Relaxed structures: I41/amd Sn(100) on Pbcn FeAl3Si2(100)

3 cells of Sn(100) on 1 of FeAl3Si2(100), with [010] along [010]; the film is strained by +3.0% and −1.8% in the plane and −0.6% along its normal. The learned potential PET-MAD placed the film on the substrate, for up to three pairs of terminations. DFT then relaxed up to 6 Å on each side of the interface, with the rest of the substrate held and the rest of the film rigid, and the same atoms of each slab alone.

The interface (Al24Fe8Si16Sn24), relaxed in r2SCAN+rVV10:
72
Lattice="6.0138 0 0 0 9.3819 0 0 0 35.84" pbc="T T F"
Si 1.169 1.812 7.133
Si 4.839 6.5 7.13
Al 5.195 3.368 7.284
Al 0.816 8.049 7.274
Al 2.97 4.712 7.847
Al 3.036 0.02 7.856
Fe 3.129 2.362 8.216
Fe 2.879 7.052 8.217
Al 5.26 1.224 8.829
Al 0.748 5.914 8.83
Si 1.107 3.21 9.144
Si 4.901 7.902 9.14
Si 4.087 3.174 10.118
Si 1.924 7.865 10.124
Al 2.272 1.194 10.238
Al 3.739 5.886 10.231
Fe 0.109 2.319 11.116
Al 6.003 4.674 11.062
Fe 5.903 7.011 11.114
Al 0.003 9.365 11.062
Al 2.229 3.385 11.913
Al 3.783 8.074 11.912
Si 4.06 1.462 12.09
Si 1.951 6.154 12.086
Si 1.047 1.446 13.131
Si 4.963 6.124 13.127
Al 5.235 3.417 13.274
Al 0.77 8.085 13.274
Fe 3.102 2.341 14.126
Al 2.983 4.689 14.114
Fe 2.912 7.025 14.118
Al 3.028 9.375 14.066
Al 5.252 1.231 14.961
Al 0.733 5.87 15.019
Si 1.037 3.249 15.102
Si 4.968 7.904 15.082
Si 1.857 7.954 16.009
Si 4.138 3.269 16.096
Al 2.184 1.26 16.223
Al 3.808 5.95 16.329
Fe 0.109 2.349 17.052
Fe 5.908 7.05 17.05
Al 0.11 0.001 17.226
Al 5.863 4.699 17.508
Al 3.789 8.274 17.728
Si 4.132 1.535 17.901
Al 2.174 3.369 17.896
Si 1.893 6.404 17.989
Sn 0.272 1.672 19.724
Sn 5.875 7.809 19.736
Sn 2.88 4.692 20.235
Sn 3.165 1.555 20.44
Sn 2.826 7.819 20.358
Sn 5.843 4.76 20.545
Sn 5.928 3.061 23.088
Sn 2.915 3.246 23.078
Sn 5.888 6.321 23.141
Sn 2.875 6.359 23.057
Sn 5.898 9.367 23.075
Sn 2.897 0.101 23.248
Sn 2.889 1.578 25.988
Sn 5.902 1.85 25.986
Sn 2.889 4.706 25.988
Sn 5.902 4.977 25.986
Sn 2.889 7.833 25.988
Sn 5.902 8.104 25.986
Sn 5.888 0.121 28.727
Sn 2.882 0.171 28.727
Sn 5.888 3.248 28.727
Sn 2.882 3.298 28.727
Sn 2.882 6.426 28.727
Sn 5.888 6.376 28.727

The strained slab of I41/amd Sn(100) alone (Sn24), relaxed in r2SCAN+rVV10:
24
Lattice="6.0138 0 0 0 9.3819 0 0 0 21.6" pbc="T T F"
Sn 2.937 1.719 6.567
Sn 5.944 1.693 6.564
Sn 2.938 4.85 6.568
Sn 5.944 4.817 6.564
Sn 5.944 7.944 6.569
Sn 2.937 7.977 6.56
Sn 5.946 0.065 9.274
Sn 2.939 0.216 9.273
Sn 5.946 3.192 9.272
Sn 2.939 3.344 9.276
Sn 5.946 6.317 9.275
Sn 2.939 6.475 9.27
Sn 2.937 1.563 12.279
Sn 5.95 1.834 12.277
Sn 2.937 4.691 12.279
Sn 5.95 4.962 12.277
Sn 2.937 7.818 12.279
Sn 5.95 8.089 12.277
Sn 5.936 0.106 15.018
Sn 2.931 0.156 15.018
Sn 5.936 3.233 15.018
Sn 2.931 3.283 15.018
Sn 2.931 6.411 15.018
Sn 5.936 6.36 15.018
